Crystal record: Pd2AuSi4 (R-3m)

The starting structure is a guess, made by putting other elements into a known structure and scaling its cell.

Our DFT code relaxed the cell in r2SCAN, with our DFT code's soft PAW datasets, plane waves to 500 eV, Gaussian smearing of 0.1 eV. A copy was also relaxed with PBEsol (our DFT code) and the machine-learned potential PET-OMAD-S.

Computing times, on virtual CPUs of a shared AMD EPYC server
Method | k-points | One run
r2SCAN (our DFT code) | 11×11×11 | 78 s on 1 CPU
r2SCAN (VASP) | 11×11×11 | not given
PBEsol (our DFT code) | 11×11×11 | 46 s on 1 CPU
TM (VASP) | 11×11×11 | not given
r2SCAN+SOC (our DFT code) | 11×11×11 | 83 s on 2 CPUs
HSE06 (our DFT code) | 10×10×10 | 73 s on 12 CPUs
PET-OMAD-S | n/a | under 1 s on 1 CPU
One run is the wall time to compute the 7-atom cell from scratch, at fixed geometry with those k-points, plus any analysis of its bands, orbitals and charges, which differs between methods.

The density of states is a broadened average over interpolated bands, and can be 20% or more from the value at the Fermi level itself.

The crystal is trigonal (R-3m). Its primitive cell in extended XYZ format, in Å:
7
Lattice="1.9406 3.3611 0 -1.9406 3.3611 0 0 -2.2408 8.7752" pbc="T T T"
Si 0 0 5.117
Si 0 4.482 3.658
Si 0 2.241 1.421
Si 0 2.241 7.354
Pd 0 0 2.694
Pd 0 4.482 6.082
Au 0 0 0

At 0 K, PBEsol finds no imaginary vibration at the zone centre.

Formation energy (eV/atom): r2SCAN gives −0.147, PBEsol gives −0.267, PET-OMAD-S gives −0.285
Volume per atom (Å³): r2SCAN gives 16.35, PBEsol gives 16.15, PET-OMAD-S gives 16.12
Bulk modulus (GPa): PBEsol gives 144, PET-OMAD-S gives 141
Density of states at E_F (states/eV per atom): r2SCAN gives 0.28, PBEsol gives 0.29
Highest phonon at Γ (cm⁻¹): PBEsol gives 328, PET-OMAD-S gives 334

It has no band gap in r2SCAN. It has none in HSE06 either.